Relaxed structures from a DFT study of N on O's site in amorphous In-Ga oxide (In:Ga = 3:1)

They can include metastable forms and reference structures, such as a clean host or a free molecule. Learned potentials proposed many of the starting structures, and made any amorphous part.

A periodic cell (Ga18In54NO107, charge +1), relaxed in r2SCAN:
180
Lattice="13.2593 0 0 0 13.2593 0 0 0 13.2593" pbc="T T T"
In 4.961 10.438 0.068
O 9.783 12.473 0.051
O 1.593 7.773 0.169
In 4.58 1.198 0.3
Ga 5.374 4.51 0.404
In 3.48 7.08 0.532
In 8.502 10.649 0.479
O 0.158 0.034 0.614
O 1.494 2.377 0.591
O 0.168 4.875 0.735
O 11.39 6.856 0.827
Ga 1.856 4.15 0.922
O 5.357 6.274 0.86
In 11.602 11.669 0.902
O 7.197 4.108 0.969
O 10.324 9.815 1.135
Ga 1.488 11.945 1.068
O 3.117 13.235 1.146
O 10.079 4.521 1.176
O 8.701 6.761 1.258
In 6.804 7.633 1.297
O 4.732 3.049 1.384
O 0.095 10.631 1.4
O 11.809 2.293 1.471
O 6.111 0.513 1.552
O 8.746 1.136 1.895
Ga 8.431 5.044 2.14
O 4.614 10.607 2.071
In 6.994 2.325 2.177
In 0.388 1.49 2.256
In 11.972 5.167 2.271
In 10.35 8.079 2.303
O 7.808 11.29 2.317
O 2.508 4.622 2.576
O 3.24 7.423 2.604
In 10.243 2.471 2.816
In 5.91 12.052 2.847
O 11.142 12.429 2.866
Ga 2.926 0.15 2.963
O 6.22 8.468 3.042
O 1.438 12.284 2.977
O 0.206 6.4 3.207
O 2.38 1.85 3.342
O 8.482 3.545 3.28
Ga 2.007 6.251 3.336
In 8.967 12.71 3.26
In 3.958 3.3 3.486
In 4.156 9.058 3.526
In 0.176 10.383 3.476
O 10.677 6.353 3.57
O 11.773 8.93 3.689
O 11.558 3.805 3.812
O 7.637 5.938 3.772
O 6.021 2.513 3.963
O 4.343 13.02 4.011
O 12.845 1.396 4.146
O 1.952 9.477 4.194
O 4.986 4.939 4.339
O 8.872 8.315 4.283
Ga 11.607 0.074 4.433
O 9.975 1.085 4.427
O 7.011 12.922 4.427
Ga 7.015 7.676 4.525
In 6.918 4.221 4.927
In 12.366 6.961 4.873
In 10.289 9.834 4.898
O 9.338 11.614 5.013
Ga 12.622 3.14 5.148
O 2.365 6.249 5.149
O 4.679 10.369 5.07
O 1.21 3.351 5.234
In 9.316 6.235 5.232
O 5.175 7.726 5.287
O 12.281 10.967 5.279
Ga 4.207 6.169 5.414
In 5.821 1.105 5.521
O 4.061 2.39 5.636
In 3.458 11.92 5.601
Ga 2.273 1.992 5.802
O 2.069 0.211 5.91
N 12.036 12.287 5.931
O 8.8 4.123 6.034
Ga 1.634 9.054 5.953
O 12.766 5.039 6.084
O 13.249 8.308 6.142
In 9.462 2.097 6.163
In 7.674 11.925 6.209
O 7.511 6.795 6.309
O 11.566 2.372 6.497
O 10.852 6.898 6.466
O 7.691 0.826 6.726
In 1.551 4.869 6.705
O 1.905 10.866 6.698
O 6.363 3.294 6.843
O 5.059 12.778 6.763
In 5.115 9.33 6.851
O 7.134 10.02 6.891
O 10.292 9.725 6.96
In 0.592 12.591 7.027
O 3.932 5.369 7.076
O 3.007 8.491 7.073
O 2.315 2.886 7.58
In 4.437 3.406 7.606
In 11.43 5.137 7.667
In 11.806 8.538 7.813
In 10.959 11.624 7.861
Ga 7.092 6.972 8.107
O 8.835 11.943 8.148
In 7.916 3.781 8.219
O 9.559 2.024 8.299
O 5.448 7.862 8.38
In 8.604 9.756 8.439
O 12.983 11.304 8.424
O 1.572 5.863 8.522
In 3.412 6.919 8.46
O 4.336 10.556 8.517
Ga 4.605 12.409 8.496
O 0.329 0.822 8.56
In 11.696 1.771 8.582
O 9.602 4.896 8.615
O 0.408 8.785 8.71
In 2.12 10 8.683
In 8.083 0.65 8.894
O 12.316 3.707 8.961
O 6.779 5.389 9.033
O 11.701 6.735 9.146
O 2.989 12.967 9.133
O 8.474 7.725 9.155
In 2.159 1.651 9.361
O 10.664 9.837 9.408
O 4.236 2.592 9.531
O 5.963 13.242 9.509
O 11.183 13.106 9.596
O 7.179 2.503 9.816
In 0.453 7.113 9.81
O 2.894 8.425 10.021
O 6.992 9.929 9.987
O 4.1 5.756 10.063
In 9.856 6.152 10.183
In 4.941 9.019 10.325
In 13.155 12.238 10.256
Ga 5.495 1.636 10.544
O 1.589 10.841 10.541
Ga 5.857 5.755 10.608
O 1.586 3.014 10.859
In 12.932 4.024 10.865
In 6.707 11.757 10.9
O 8.312 13.123 10.856
In 2.813 4.605 11.044
O 6.191 7.453 11.143
O 1.223 0.3 11.219
In 10.113 12.204 11.211
O 0.896 5.699 11.285
In 7.971 8.511 11.319
O 4.732 11.01 11.279
In 2.979 12.309 11.287
In 11.179 9.323 11.393
O 4.077 0.803 11.602
O 13.012 8.326 11.554
O 9.208 10.271 11.691
O 12.365 2.199 11.777
In 7.689 3.445 11.834
O 5.742 4.373 11.825
O 8.62 5.335 11.769
O 9.894 7.597 11.765
O 11.284 4.988 11.884
O 11.955 11.329 11.853
In 1.888 9.285 12.018
O 6.395 1.726 12.291
O 9.177 2.166 12.436
Ga 0.589 1.393 12.543
O 4.027 8.716 12.568
In 10.912 3.057 13.009
In 13.16 6.711 12.974
O 2.51 11.073 13.048
O 6.812 11.887 12.965
O 3.183 4.946 13.097
Ga 9.94 6.032 13.059
In 8.014 0.494 13.168
O 7.008 9.17 13.214

A periodic cell (Ga18In54NO107, charge +1), relaxed in HSE06:
180
Lattice="13.2593 0 0 0 13.2593 0 0 0 13.2593" pbc="T T T"
O 9.789 12.46 0.033
O 1.57 7.76 0.13
In 5.009 10.386 0.065
In 4.644 1.208 0.266
Ga 5.431 4.514 0.41
In 8.509 10.649 0.481
O 0.089 13.233 0.503
In 3.435 7.055 0.57
O 1.4 2.333 0.682
O 0.159 4.887 0.772
O 11.383 6.869 0.827
O 5.329 6.272 0.859
In 11.585 11.651 0.903
Ga 1.82 4.112 0.961
O 7.209 4.113 1.021
Ga 1.455 11.971 1.042
O 3.159 0.038 1.103
O 10.098 4.532 1.187
O 10.302 9.83 1.199
O 4.737 3.063 1.349
O 8.695 6.754 1.265
In 6.797 7.607 1.284
O 6.142 0.541 1.543
O 11.739 2.192 1.462
O 0.088 10.662 1.473
O 8.76 1.122 1.903
O 4.66 10.594 2.054
In 0.256 1.303 2.231
In 7.043 2.324 2.194
Ga 8.461 5.04 2.161
In 11.972 5.192 2.286
In 10.336 8.063 2.305
O 7.808 11.315 2.299
O 2.537 4.638 2.572
O 3.196 7.45 2.63
In 10.255 2.455 2.847
In 5.92 12.075 2.811
Ga 2.961 0.239 2.901
O 11.154 12.459 2.866
O 1.343 12.577 2.863
O 6.212 8.414 3.032
O 0.209 6.398 3.247
In 8.98 12.703 3.25
O 8.516 3.535 3.291
In 4.047 3.364 3.44
Ga 2.008 6.229 3.376
O 2.533 1.909 3.498
In 4.181 9.057 3.507
In 0.085 10.312 3.5
O 10.675 6.351 3.584
O 11.72 8.913 3.711
O 11.591 3.796 3.786
O 7.655 5.913 3.793
O 6.048 2.52 3.964
O 4.321 12.961 3.961
O 12.824 1.386 4.152
O 1.909 9.58 4.205
O 8.85 8.299 4.296
O 5.018 4.949 4.376
O 7.001 12.909 4.421
Ga 11.589 0.062 4.474
O 9.964 1.075 4.453
Ga 7.005 7.643 4.526
In 12.37 6.923 4.906
In 10.248 9.807 4.918
In 6.939 4.211 4.954
O 9.331 11.596 4.987
Ga 12.62 3.127 5.146
O 4.619 10.336 5.076
O 2.383 6.194 5.177
In 9.313 6.239 5.242
O 1.186 3.348 5.253
O 5.186 7.721 5.295
O 12.258 10.962 5.283
In 5.818 1.075 5.505
Ga 4.219 6.166 5.457
Ga 2.326 1.97 5.564
In 3.441 11.921 5.579
O 4.126 2.354 5.7
O 2.071 0.21 5.891
N 12.047 12.251 5.943
O 8.825 4.124 6.033
Ga 1.627 9.097 5.96
O 12.762 5.034 6.12
O 13.247 8.323 6.117
In 9.457 2.106 6.173
In 7.694 11.938 6.198
O 7.518 6.791 6.321
O 11.557 2.364 6.487
O 10.852 6.888 6.465
O 7.674 0.831 6.719
In 1.548 4.817 6.742
O 1.909 10.883 6.732
O 5.04 12.753 6.74
In 5.107 9.339 6.843
O 6.383 3.363 6.867
O 7.122 10.058 6.901
O 10.299 9.716 6.969
In 0.603 12.621 7.034
O 3.979 5.39 7.12
O 2.992 8.498 7.075
O 2.332 2.93 7.563
In 4.432 3.396 7.588
In 11.418 5.128 7.679
In 11.808 8.522 7.783
In 10.994 11.609 7.887
Ga 7.084 6.983 8.109
O 8.872 11.956 8.111
In 7.904 3.803 8.231
O 9.572 2 8.289
O 5.446 7.878 8.366
In 8.601 9.785 8.429
O 13.017 11.337 8.448
O 0.335 0.858 8.529
O 1.557 5.897 8.514
In 3.398 6.925 8.471
O 4.343 10.557 8.524
Ga 4.596 12.415 8.477
In 11.701 1.761 8.564
O 9.594 4.894 8.621
O 0.388 8.783 8.705
In 2.104 9.995 8.693
In 8.101 0.64 8.879
O 12.276 3.697 8.974
O 6.805 5.424 9.078
O 11.666 6.745 9.132
O 8.463 7.758 9.146
O 3.001 12.986 9.142
In 2.168 1.685 9.301
O 10.648 9.873 9.404
O 4.266 2.55 9.491
O 5.979 13.226 9.485
O 11.208 13.095 9.613
O 7.204 2.497 9.799
In 0.408 7.11 9.799
O 2.925 8.446 10.02
O 7.016 9.968 9.99
O 4.076 5.757 10.087
In 9.807 6.179 10.16
In 4.962 9.064 10.254
In 13.164 12.22 10.292
Ga 5.504 1.614 10.512
Ga 5.832 5.788 10.619
O 1.609 10.828 10.555
O 1.593 3.021 10.837
O 8.332 13.101 10.827
In 12.914 4.004 10.861
In 6.694 11.783 10.906
In 2.756 4.65 11.069
O 6.177 7.5 11.118
O 1.226 0.303 11.208
In 10.117 12.171 11.2
O 0.848 5.691 11.262
In 7.963 8.537 11.315
O 4.74 10.988 11.305
In 2.983 12.316 11.286
In 11.177 9.3 11.355
O 12.978 8.292 11.537
O 4.131 0.762 11.595
O 9.871 7.588 11.746
O 9.226 10.245 11.716
O 12.366 2.216 11.798
In 7.704 3.432 11.777
O 5.79 4.409 11.841
O 8.65 5.306 11.76
O 11.944 11.288 11.846
O 11.307 4.974 11.926
In 1.94 9.282 12.027
O 6.423 1.725 12.257
Ga 0.581 1.388 12.532
O 9.17 2.18 12.454
O 4.003 8.701 12.641
In 10.909 3.052 13.029
Ga 9.954 6.013 13.049
In 13.141 6.692 12.96
O 2.476 11.098 13.048
O 6.841 11.895 12.956
O 3.105 4.941 13.108
In 8.044 0.499 13.165
O 7.016 9.163 13.231

A periodic cell (Ga18In54NO107, net moment 1 μB), relaxed in r2SCAN:
180
Lattice="13.2593 0 0 0 13.2593 0 0 0 13.2593" pbc="T T T"
O 1.596 7.726 0.142
In 4.902 10.457 0.052
O 9.764 12.426 0.151
In 4.361 1.301 0.327
O 2.094 2.337 0.281
Ga 5.37 4.549 0.355
O 0.233 0.002 0.539
In 3.495 7.072 0.528
In 8.463 10.63 0.487
O 0.255 4.75 0.766
O 11.458 6.815 0.832
Ga 1.97 4.049 0.913
O 7.224 4.134 0.903
O 5.387 6.294 0.874
In 11.577 11.428 0.885
O 10.281 9.723 1.112
Ga 1.538 11.943 1.056
O 10.137 4.484 1.194
O 8.754 6.745 1.231
O 3.131 13.13 1.234
In 6.848 7.63 1.3
O 4.793 3.107 1.415
O 5.98 0.541 1.522
O 11.697 2.068 1.525
O 0.156 10.636 1.49
O 8.662 1.165 1.839
In 6.911 2.347 2.103
Ga 8.439 5.041 2.093
O 4.643 10.586 2.061
In 12.069 5.172 2.292
In 10.392 8.03 2.311
O 7.816 11.293 2.342
In 12.91 0.661 2.484
O 2.584 4.637 2.551
O 3.25 7.45 2.598
In 10.173 2.504 2.838
In 5.877 12.098 2.815
O 11.251 12.511 2.804
Ga 2.852 0.254 3.007
O 6.237 8.457 3.037
O 1.291 12.473 2.972
O 8.432 3.557 3.234
O 0.247 6.475 3.203
In 8.969 12.778 3.163
Ga 2.043 6.243 3.323
In 4.038 3.347 3.512
In 4.181 9.071 3.522
O 2.503 1.932 3.568
O 10.757 6.36 3.597
In 0.16 10.473 3.6
O 11.64 3.752 3.742
O 7.675 5.94 3.746
O 11.695 9.097 3.7
O 6.051 2.488 3.964
O 4.3 12.991 3.994
O 8.851 8.299 4.222
O 2.007 9.595 4.191
O 9.892 1.094 4.398
O 5.06 4.962 4.356
O 7.043 12.876 4.423
O 12.651 1.136 4.492
Ga 7.013 7.634 4.51
In 6.96 4.194 4.919
In 12.434 7.019 4.916
In 10.152 9.752 4.93
Ga 11.332 12.987 4.893
O 9.6 11.747 4.965
Ga 12.59 2.941 5.068
O 2.419 6.204 5.132
O 4.697 10.369 5.078
In 9.347 6.191 5.229
O 12.615 11.612 5.199
O 1.095 3.318 5.307
O 5.201 7.727 5.284
Ga 4.245 6.169 5.436
In 5.858 1.092 5.533
Ga 2.302 1.968 5.635
In 3.481 11.931 5.622
O 4.121 2.366 5.702
O 2.052 0.19 5.919
Ga 1.69 9.094 5.939
O 8.809 4.124 5.971
O 13.198 8.608 6
In 9.5 2.078 6.183
O 12.947 5.411 6.217
In 7.786 11.959 6.197
O 7.542 6.801 6.287
O 10.835 6.993 6.427
O 11.441 2.978 6.522
O 7.719 0.798 6.733
In 1.6 4.833 6.734
O 1.954 10.861 6.734
N 11.152 0.118 6.828
In 5.17 9.336 6.834
O 7.228 10.014 6.776
In 0.475 12.469 6.83
O 5.095 12.768 6.762
O 6.409 3.269 6.855
O 3.036 8.463 7.047
O 10.32 9.825 6.956
O 3.995 5.361 7.09
O 2.352 2.89 7.534
In 4.468 3.374 7.613
In 11.451 4.997 7.574
In 11.815 8.531 7.779
Ga 7.127 6.94 8.086
In 10.891 11.642 8.089
In 7.943 3.76 8.236
O 8.737 11.911 8.237
O 9.498 2.085 8.325
O 0.336 0.727 8.437
In 11.679 1.67 8.392
O 5.496 7.865 8.357
In 8.582 9.726 8.422
O 12.948 11.284 8.362
O 9.577 4.982 8.504
In 3.453 6.912 8.463
O 4.392 10.539 8.498
Ga 4.65 12.395 8.492
O 1.671 5.799 8.592
O 0.452 8.705 8.635
In 2.14 9.976 8.675
In 8.074 0.661 8.933
O 12.222 3.589 9.005
O 6.785 5.374 9.016
O 11.724 6.682 9.093
O 8.491 7.717 9.14
O 3.037 12.944 9.127
In 2.143 1.61 9.237
O 10.674 9.765 9.391
O 4.253 2.575 9.546
O 5.989 13.234 9.524
O 7.176 2.495 9.844
In 0.449 7.038 9.769
O 11.227 13.092 9.804
O 2.931 8.44 10.005
O 7.012 9.909 9.983
O 4.122 5.797 10.101
In 9.914 6.132 10.135
In 13.185 12.252 10.228
In 4.976 9 10.324
O 1.567 10.821 10.516
Ga 5.501 1.635 10.583
Ga 5.883 5.754 10.592
O 1.611 3.003 10.69
In 12.96 3.943 10.84
In 6.726 11.735 10.899
O 8.32 13.114 10.909
In 2.842 4.559 11.002
O 6.234 7.445 11.136
O 1.258 0.3 11.19
In 2.991 12.291 11.238
O 0.914 5.633 11.271
In 8.014 8.493 11.315
O 4.745 10.989 11.254
In 10.138 12.22 11.346
In 11.21 9.279 11.37
O 13.043 8.261 11.516
O 4.137 0.728 11.63
O 8.698 5.304 11.733
O 9.938 7.568 11.742
O 9.232 10.26 11.696
In 7.725 3.439 11.848
O 5.784 4.38 11.8
O 11.365 4.978 11.925
O 11.98 11.233 11.914
O 12.534 2.237 11.97
In 1.888 9.237 11.984
O 6.387 1.776 12.328
O 9.223 2.138 12.413
Ga 0.792 1.402 12.609
O 4.033 8.701 12.553
In 13.203 6.593 12.937
Ga 10.014 5.99 13.032
O 2.526 11.041 13.018
O 6.801 11.865 12.973
In 7.96 0.499 13.136
In 10.959 2.994 13.056
O 3.263 4.964 13.064
O 7.031 9.143 13.196

A periodic cell (Ga18In54NO107, net moment 1 μB), relaxed in HSE06:
180
Lattice="13.2593 0 0 0 13.2593 0 0 0 13.2593" pbc="T T T"
O 1.587 7.715 0.103
In 4.905 10.434 0.051
O 9.776 12.416 0.133
In 4.361 1.308 0.329
O 2.096 2.364 0.259
Ga 5.404 4.564 0.36
O 0.242 0.021 0.539
In 3.479 7.076 0.544
In 8.457 10.64 0.486
O 0.269 4.783 0.798
O 11.453 6.827 0.831
Ga 1.974 4.065 0.912
O 7.227 4.133 0.923
O 5.38 6.309 0.867
In 11.551 11.389 0.886
O 10.248 9.723 1.143
Ga 1.532 11.965 1.058
O 10.143 4.498 1.204
O 8.746 6.742 1.234
O 3.124 13.158 1.242
In 6.851 7.628 1.301
O 4.794 3.123 1.394
O 5.957 0.566 1.534
O 11.662 2.051 1.528
O 0.138 10.669 1.508
O 8.651 1.149 1.841
In 6.922 2.345 2.104
Ga 8.452 5.036 2.094
O 4.677 10.578 2.053
In 12.066 5.186 2.298
In 10.4 8.028 2.316
O 7.81 11.318 2.327
In 12.866 0.632 2.463
O 2.604 4.643 2.547
O 3.225 7.464 2.603
In 5.879 12.116 2.787
O 11.228 12.495 2.797
In 10.175 2.498 2.856
Ga 2.848 0.266 3.015
O 6.227 8.423 3.039
O 1.284 12.502 2.962
O 8.439 3.545 3.225
O 0.25 6.455 3.239
In 8.97 12.774 3.165
Ga 2.046 6.23 3.339
In 4.068 3.363 3.488
In 4.187 9.067 3.513
O 2.569 1.947 3.6
O 10.767 6.374 3.606
In 0.145 10.483 3.605
O 11.654 3.749 3.727
O 11.679 9.125 3.7
O 7.684 5.924 3.757
O 6.059 2.484 3.963
O 4.292 12.958 3.986
O 8.845 8.296 4.229
O 1.975 9.605 4.197
O 9.877 1.09 4.413
O 5.069 4.945 4.381
O 7.033 12.85 4.421
O 12.62 1.135 4.454
Ga 7.01 7.614 4.513
In 6.97 4.181 4.925
In 12.44 6.986 4.941
In 10.138 9.745 4.93
Ga 11.33 12.986 4.898
O 9.597 11.737 4.958
Ga 12.59 2.925 5.057
O 2.434 6.162 5.139
O 4.641 10.336 5.09
In 9.345 6.196 5.226
O 12.636 11.636 5.204
O 1.089 3.289 5.332
O 5.203 7.713 5.292
In 5.839 1.045 5.5
Ga 4.254 6.155 5.457
Ga 2.335 1.971 5.647
In 3.47 11.924 5.622
O 4.162 2.328 5.749
O 2.055 0.189 5.907
O 8.828 4.133 5.941
Ga 1.679 9.105 5.942
O 13.197 8.576 6.011
In 9.479 2.103 6.173
O 12.947 5.395 6.25
In 7.806 11.969 6.194
O 7.552 6.814 6.29
O 10.836 6.969 6.423
O 11.435 2.962 6.507
O 7.688 0.803 6.721
In 1.598 4.821 6.745
N 11.173 0.091 6.838
In 5.16 9.336 6.83
O 7.213 10.046 6.79
O 1.955 10.861 6.753
In 0.494 12.477 6.843
O 5.068 12.748 6.76
O 6.433 3.35 6.874
O 10.329 9.817 6.949
O 4.004 5.363 7.112
O 3.015 8.463 7.058
O 2.375 2.909 7.529
In 4.492 3.374 7.614
In 11.442 4.969 7.58
In 11.802 8.51 7.761
Ga 7.117 6.949 8.079
In 10.913 11.627 8.098
O 8.763 11.92 8.213
O 9.497 2.064 8.295
In 7.939 3.766 8.258
O 5.49 7.871 8.342
O 0.356 0.754 8.41
In 11.69 1.654 8.361
In 8.577 9.749 8.413
O 12.969 11.312 8.38
O 9.576 4.967 8.504
In 3.442 6.914 8.468
O 4.396 10.532 8.508
Ga 4.649 12.391 8.493
O 1.654 5.831 8.58
O 0.418 8.71 8.651
In 2.119 9.956 8.681
In 8.081 0.654 8.918
O 12.194 3.567 9.01
O 6.816 5.404 9.049
O 11.69 6.68 9.085
O 8.476 7.743 9.124
O 3.051 12.953 9.149
In 2.161 1.621 9.22
O 10.66 9.771 9.38
O 4.284 2.516 9.505
O 6.002 13.216 9.522
O 7.199 2.488 9.838
In 0.405 7.032 9.757
O 11.247 13.069 9.814
O 2.953 8.449 10.004
O 7.028 9.94 9.987
O 4.114 5.767 10.085
In 9.85 6.176 10.092
In 4.986 9.041 10.272
In 13.191 12.24 10.252
O 1.583 10.812 10.524
Ga 5.512 1.613 10.578
O 1.619 3.029 10.646
Ga 5.867 5.781 10.595
In 12.943 3.921 10.832
In 6.729 11.752 10.913
O 8.342 13.104 10.886
In 2.787 4.613 11.018
O 6.219 7.485 11.106
O 1.258 0.293 11.195
O 0.87 5.627 11.249
In 2.995 12.294 11.244
In 7.999 8.52 11.321
In 11.205 9.264 11.339
O 4.757 10.984 11.274
In 10.143 12.197 11.337
O 13.016 8.24 11.506
O 4.163 0.708 11.649
O 8.737 5.279 11.713
O 9.915 7.566 11.719
O 9.242 10.247 11.709
In 7.734 3.436 11.826
O 5.823 4.416 11.812
O 11.972 11.203 11.914
O 12.547 2.251 11.994
O 11.401 4.954 11.981
In 1.909 9.24 11.989
O 6.411 1.775 12.31
O 9.228 2.158 12.429
Ga 0.8 1.404 12.611
O 4.012 8.703 12.586
In 13.188 6.585 12.927
Ga 10.027 5.979 13.019
O 2.515 11.057 13.021
O 6.828 11.889 12.97
In 7.994 0.511 13.12
In 10.964 3.002 13.069
O 3.239 4.996 13.056
O 7.031 9.146 13.208

A periodic cell (Ga18In54NO107, charge -1), relaxed in r2SCAN:
180
Lattice="13.2593 0 0 0 13.2593 0 0 0 13.2593" pbc="T T T"
O 1.596 7.728 0.137
In 4.899 10.458 0.059
O 9.744 12.417 0.136
In 4.348 1.308 0.334
O 2.104 2.342 0.308
Ga 5.376 4.555 0.352
In 3.495 7.08 0.538
In 8.446 10.635 0.487
O 0.231 13.256 0.536
O 0.267 4.76 0.774
O 11.455 6.818 0.834
Ga 1.98 4.058 0.923
O 7.224 4.137 0.895
O 5.388 6.297 0.88
In 11.563 11.394 0.865
Ga 1.533 11.934 1.046
O 10.249 9.711 1.124
O 10.131 4.494 1.184
O 8.744 6.747 1.222
O 3.119 13.129 1.226
In 6.842 7.639 1.308
O 4.795 3.118 1.416
O 5.945 0.542 1.542
O 11.677 2.068 1.51
O 0.159 10.613 1.457
O 8.648 1.161 1.827
In 6.902 2.341 2.092
Ga 8.439 5.042 2.084
O 4.645 10.579 2.071
In 12.07 5.178 2.291
In 10.356 8.015 2.322
O 7.791 11.302 2.34
In 12.868 0.627 2.454
O 2.598 4.638 2.561
O 3.256 7.449 2.607
O 11.22 12.486 2.732
In 10.167 2.501 2.838
In 5.858 12.106 2.84
Ga 2.83 0.25 3
O 1.283 12.453 2.957
O 6.243 8.459 3.051
In 8.986 12.763 3.142
O 8.425 3.554 3.218
O 0.255 6.465 3.216
Ga 2.052 6.239 3.338
In 4.045 3.338 3.526
In 4.176 9.076 3.544
O 2.501 1.93 3.569
O 10.75 6.338 3.598
In 0.165 10.45 3.564
O 11.643 3.75 3.725
O 7.692 5.939 3.75
O 11.712 9.044 3.674
O 6.053 2.47 3.963
O 4.259 12.977 4.006
O 8.874 8.315 4.219
O 1.996 9.566 4.186
O 9.897 1.075 4.373
O 12.652 1.135 4.435
O 5.087 4.951 4.365
O 7.031 12.875 4.441
Ga 7.04 7.642 4.518
In 6.987 4.164 4.913
In 12.427 7.034 4.915
In 10.216 9.765 4.921
O 9.594 11.737 4.948
Ga 11.339 12.994 4.94
Ga 12.592 2.92 5.04
O 2.447 6.174 5.138
O 4.653 10.39 5.099
O 12.565 11.549 5.118
In 9.355 6.153 5.242
O 1.086 3.321 5.313
O 5.211 7.734 5.289
Ga 4.273 6.163 5.441
In 5.87 1.099 5.56
Ga 2.291 1.967 5.635
O 4.109 2.37 5.697
In 3.419 11.957 5.652
Ga 1.663 9.134 5.95
O 1.974 0.209 5.952
O 8.823 4.066 5.973
O 13.176 8.625 6.006
In 9.584 1.954 6.232
O 12.973 5.462 6.244
In 7.812 11.946 6.194
O 7.55 6.793 6.285
O 10.829 6.998 6.423
O 11.462 3.007 6.502
In 1.605 4.831 6.742
O 1.888 10.894 6.731
N 11.317 0.14 6.824
O 7.729 0.773 6.755
O 6.405 3.234 6.847
In 5.159 9.351 6.835
O 7.222 10.011 6.779
In 0.308 12.555 6.819
O 5.041 12.805 6.77
O 10.314 9.845 6.95
O 3.019 8.486 7.043
O 4.025 5.376 7.104
O 2.356 2.904 7.545
In 4.471 3.379 7.609
In 11.461 4.997 7.567
In 11.816 8.569 7.788
In 10.872 11.713 8.046
Ga 7.12 6.935 8.079
In 7.969 3.74 8.201
O 8.718 11.896 8.262
In 11.74 1.649 8.359
O 9.514 2.095 8.359
O 5.494 7.867 8.352
In 8.592 9.723 8.421
O 12.929 11.27 8.374
O 9.581 4.994 8.484
In 3.444 6.937 8.454
O 4.386 10.546 8.496
Ga 4.658 12.398 8.503
O 0.394 0.719 8.601
O 1.687 5.789 8.61
O 0.461 8.694 8.63
In 2.106 10.018 8.67
In 8.095 0.659 8.947
O 12.243 3.586 8.99
O 6.791 5.357 8.998
O 11.719 6.689 9.09
O 8.481 7.71 9.136
O 3.062 12.944 9.166
In 2.191 1.622 9.272
O 10.657 9.745 9.384
O 4.272 2.568 9.539
O 6.004 13.23 9.53
O 7.18 2.498 9.842
In 0.44 7.032 9.761
O 11.219 13.098 9.815
O 2.926 8.462 9.999
O 7.005 9.899 9.982
O 4.128 5.821 10.097
In 9.901 6.148 10.111
In 13.209 12.314 10.19
In 4.973 8.998 10.325
O 1.562 10.834 10.526
Ga 5.518 1.631 10.586
Ga 5.891 5.748 10.574
O 1.638 3.018 10.719
In 12.969 3.931 10.831
In 6.734 11.725 10.898
O 8.322 13.11 10.918
In 2.836 4.601 11.001
O 6.239 7.436 11.13
O 1.292 0.288 11.253
O 0.905 5.637 11.271
In 8.012 8.491 11.317
O 4.751 10.983 11.257
In 10.143 12.205 11.335
In 3.004 12.286 11.256
In 11.213 9.278 11.35
O 13.043 8.256 11.511
O 4.155 0.734 11.636
O 8.707 5.304 11.719
O 9.941 7.566 11.737
O 9.22 10.253 11.695
In 7.73 3.442 11.834
O 5.785 4.384 11.794
O 11.38 4.972 11.932
O 11.972 11.217 11.923
O 12.553 2.241 11.981
In 1.886 9.238 11.973
O 6.402 1.783 12.337
O 9.233 2.146 12.398
Ga 0.806 1.406 12.632
O 4.039 8.697 12.552
In 13.199 6.596 12.936
In 10.963 3.001 13.047
Ga 10.021 5.988 13.021
O 2.543 11.025 13.027
O 6.789 11.871 12.972
In 7.975 0.5 13.12
O 3.264 4.978 13.068
O 7.018 9.143 13.196
